Relaxed crystal structures

ScBO3 (R-3c), relaxed in SCAN:
{"group": "R-3c", "cell": {"a": 4.755, "c": 15.251}, "sites": [["Sc", "6b", 0, 0, 0], ["B", "6a", 0, 0, 0.25], ["O", "18e", 0.2891, 0, 0.25]]}
